Relaxed point defects in BiSc6Se4 (Cmcm)

Each is one defect in a periodic cell, named by the atoms that it adds and removes. Nearby atoms may have rearranged, and its site needn't be the most stable one. Unless it was free, the lattice is the bulk crystal's, which may come from another functional.

One Sc vacancy (Bi10Sc59Se40), relaxed in r2SCAN:
109
Lattice="-9.6989 -6.3134 0 19.3977 0 0 0 0 19.5065" pbc="T T T"
Sc -5.812 -6.301 0.008
Sc 5.812 -6.301 0.008
Sc 9.699 -6.258 0.017
Se -3.859 -4.555 0.798
Se 0 -4.554 0.788
Se 3.859 -4.555 0.798
Se 7.764 -4.528 0.813
Se 11.634 -4.528 0.813
Sc 5.809 -2.855 1.646
Sc 13.589 -2.855 1.646
Sc -1.926 -2.854 1.736
Sc 1.926 -2.854 1.736
Se 7.786 -1.176 2.366
Se 11.612 -1.176 2.366
Se 0 -1.093 2.419
Se 3.881 -1.123 2.409
Se 15.517 -1.123 2.409
Sc -3.872 -5.771 3.18
Sc 0 -5.788 3.15
Sc 3.872 -5.771 3.18
Sc -7.749 -5.738 3.185
Sc 7.749 -5.738 3.185
Bi -1.928 -4.137 4.822
Bi 1.928 -4.137 4.822
Sc 7.766 -1.907 4.847
Sc 11.632 -1.907 4.847
Bi -5.814 -4.137 4.872
Bi 5.814 -4.137 4.872
Sc 0 -1.865 4.903
Sc 3.865 -1.897 4.889
Sc 15.533 -1.897 4.889
Bi 9.699 -4.189 5
Sc -3.866 -5.727 6.546
Sc 0 -5.734 6.53
Sc 3.866 -5.727 6.546
Sc -7.723 -5.769 6.59
Sc 7.723 -5.769 6.59
Se 7.759 -1.134 7.325
Se 11.639 -1.134 7.325
Se 0 -1.131 7.397
Se 3.9 -1.134 7.368
Se 15.498 -1.134 7.368
Sc -1.943 -3.002 7.784
Sc 1.943 -3.002 7.784
Sc 5.812 -2.973 7.869
Sc 13.586 -2.973 7.869
Sc 9.699 -2.928 7.947
Se -3.872 -4.537 8.999
Se 0 -4.532 8.984
Se 3.872 -4.537 8.999
Se 7.759 -4.545 8.999
Se 11.638 -4.545 8.999
Sc 7.765 -0.013 9.719
Sc 11.633 -0.013 9.719
Sc 0 -0.004 9.795
Sc 3.886 -0.006 9.764
Sc 15.511 -0.006 9.764
Se -1.944 -1.794 10.504
Se 1.944 -1.794 10.504
Se 5.822 -1.788 10.51
Se 9.699 -1.778 10.525
Se 13.576 -1.788 10.51
Sc 7.755 -3.38 11.613
Sc 11.642 -3.38 11.613
Sc -3.874 -3.337 11.688
Sc 0 -3.317 11.708
Sc 3.874 -3.337 11.688
Se -1.938 -5.197 12.124
Se 1.938 -5.197 12.124
Se -5.817 -5.198 12.154
Se 5.817 -5.198 12.154
Se 9.699 -5.195 12.176
Sc 1.936 -0.594 12.95
Sc 5.82 -0.578 12.943
Sc 9.699 -0.568 12.935
Sc 13.577 -0.578 12.943
Sc 17.461 -0.594 12.95
Sc -5.81 -4.418 14.622
Sc -1.946 -4.396 14.599
Sc 1.946 -4.396 14.599
Sc 5.81 -4.418 14.622
Sc 9.699 -4.41 14.638
Bi 3.884 -2.157 14.649
Bi 7.758 -2.177 14.628
Bi 11.64 -2.177 14.628
Bi 15.513 -2.157 14.649
Bi 0 -2.16 14.664
Sc 1.939 -0.537 16.336
Sc 5.836 -0.532 16.315
Sc 9.699 -0.535 16.289
Sc 13.562 -0.532 16.315
Sc 17.459 -0.537 16.336
Se -5.819 -5.169 17.109
Se -1.934 -5.163 17.083
Se 1.934 -5.163 17.083
Se 5.819 -5.169 17.109
Se 9.699 -5.169 17.112
Sc -3.876 -3.43 17.805
Sc 0 -3.441 17.8
Sc 3.876 -3.43 17.805
Sc 7.772 -3.419 17.82
Sc 11.626 -3.419 17.82
Se -1.931 -1.738 18.729
Se 1.931 -1.738 18.729
Se 5.813 -1.742 18.685
Se 9.699 -1.739 18.684
Se 13.584 -1.742 18.685
Sc 7.769 -0.015 19.479
Sc 11.628 -0.015 19.479

One Se vacancy (Bi10Sc60Se39, net moment 2.3 μB), relaxed in r2SCAN:
109
Lattice="-9.6989 -6.3134 0 19.3977 0 0 0 0 19.5065" pbc="T T T"
Sc 7.77 -0.003 0.044
Sc 11.627 -0.003 0.044
Se -3.872 -4.52 0.749
Se 0 -4.508 0.75
Se 3.872 -4.52 0.749
Se 7.76 -4.544 0.771
Se 11.638 -4.544 0.771
Sc 9.699 -2.867 1.693
Sc 5.81 -2.923 1.837
Sc 13.588 -2.923 1.837
Sc -1.93 -2.977 1.96
Sc 1.93 -2.977 1.96
Se 0 -1.09 2.345
Se 3.884 -1.103 2.381
Se 7.767 -1.121 2.433
Se 11.631 -1.121 2.433
Se 15.514 -1.103 2.381
Sc -7.744 -5.738 3.193
Sc -3.857 -5.716 3.197
Sc 0 -5.7 3.209
Sc 3.857 -5.716 3.197
Sc 7.744 -5.738 3.193
Bi -5.809 -4.134 4.887
Bi -1.929 -4.114 4.921
Bi 1.929 -4.114 4.921
Bi 5.809 -4.134 4.887
Bi 9.699 -4.149 4.9
Sc 3.874 -1.877 4.862
Sc 7.75 -1.907 4.9
Sc 11.648 -1.907 4.9
Sc 15.524 -1.877 4.862
Sc 0 -1.827 4.872
Sc -3.884 -5.759 6.578
Sc 0 -5.775 6.576
Sc 3.884 -5.759 6.578
Sc -7.753 -5.732 6.603
Sc 7.753 -5.732 6.603
Se 0 -1.095 7.408
Se 3.89 -1.147 7.354
Se 7.763 -1.137 7.378
Se 11.635 -1.137 7.378
Se 15.508 -1.147 7.354
Sc 9.699 -2.961 7.974
Sc -1.932 -2.875 8.026
Sc 1.932 -2.875 8.026
Sc 5.842 -2.934 8.003
Sc 13.555 -2.934 8.003
Se -3.86 -4.565 8.988
Se 0 -4.564 8.973
Se 3.86 -4.565 8.988
Se 7.761 -4.573 9.046
Se 11.637 -4.573 9.046
Sc 3.902 -0.039 9.762
Sc 7.776 -0.031 9.792
Sc 11.622 -0.031 9.792
Sc 15.496 -0.039 9.762
Sc 9.699 -6.287 9.856
Se -1.943 -1.764 10.543
Se 1.943 -1.764 10.543
Se 9.699 -1.81 10.523
Se 5.862 -1.822 10.567
Se 13.536 -1.822 10.567
Sc -3.861 -3.421 11.531
Sc 0 -3.409 11.494
Sc 3.861 -3.421 11.531
Sc 7.836 -3.468 11.651
Sc 11.562 -3.468 11.651
Se -5.769 -5.204 12.136
Se 5.769 -5.204 12.136
Se -1.911 -5.204 12.186
Se 1.911 -5.204 12.186
Sc 9.699 -0.659 12.948
Sc 1.967 -0.524 12.904
Sc 17.431 -0.524 12.904
Sc 5.854 -0.594 12.956
Sc 13.544 -0.594 12.956
Sc 9.699 -4.594 14.251
Bi 0 -2.109 14.539
Sc -5.836 -4.43 14.6
Sc 5.836 -4.43 14.6
Bi 3.885 -2.199 14.59
Bi 15.513 -2.199 14.59
Sc -1.905 -4.401 14.657
Sc 1.905 -4.401 14.657
Bi 7.785 -2.222 14.66
Bi 11.613 -2.222 14.66
Sc 1.949 -0.604 16.29
Sc 5.811 -0.574 16.301
Sc 13.586 -0.574 16.301
Sc 17.448 -0.604 16.29
Sc 9.699 -0.529 16.292
Se 9.699 -5.153 16.927
Se -5.817 -5.187 17.078
Se -1.944 -5.189 17.139
Se 1.944 -5.189 17.139
Se 5.817 -5.187 17.078
Sc 0 -3.293 17.5
Sc -3.864 -3.337 17.585
Sc 3.864 -3.337 17.585
Sc 7.761 -3.432 17.737
Sc 11.637 -3.432 17.737
Se -1.935 -1.773 18.743
Se 1.935 -1.773 18.743
Se 5.823 -1.772 18.733
Se 9.699 -1.756 18.686
Se 13.575 -1.772 18.733
Sc 9.699 -6.269 19.393
Sc -5.818 -6.298 19.48
Sc 5.818 -6.298 19.48
